Relaxed structures: Ag3In with Cu on 5 of 15 Ag sites and Zn on 2 of 5 In sites

The cell and atoms relaxed within their starting symmetry. The learned potential PET-MAD chose the sites of any additives.

The crystal (Ag10Cu5In3Zn2), relaxed in r2SCAN:
{"group": "Cm", "cell": {"a": 15.534, "b": 5.856, "c": 7.138, "beta": 98.3}, "sites": [["Ag", "2a", 0.0955, 0, 0.4142], ["Ag", "2a", 0.2077, 0.5, 0.7828], ["Ag", "2a", 0.3163, 0, 0.1557], ["Ag", "2a", 0.4845, 0, 0.0446], ["Ag", "4b", 0.0411, 0.2498, 0.7322], ["Ag", "4b", 0.1537, 0.2537, 0.0985], ["Ag", "4b", 0.2628, 0.2559, 0.4588], ["Cu", "2a", 0.3997, 0.5, 0.6131], ["Cu", "4b", 0.3538, 0.2557, 0.8598], ["Cu", "4b", 0.4385, 0.2686, 0.3497], ["In", "2a", 0.0891, 0.5, 0.4119], ["In", "2a", 0.2087, 0, 0.7791], ["In", "2a", 0.4861, 0.5, 0.0464], ["Zn", "2a", 0.3127, 0.5, 0.1503], ["Zn", "2a", 0.3998, 0, 0.604]]}
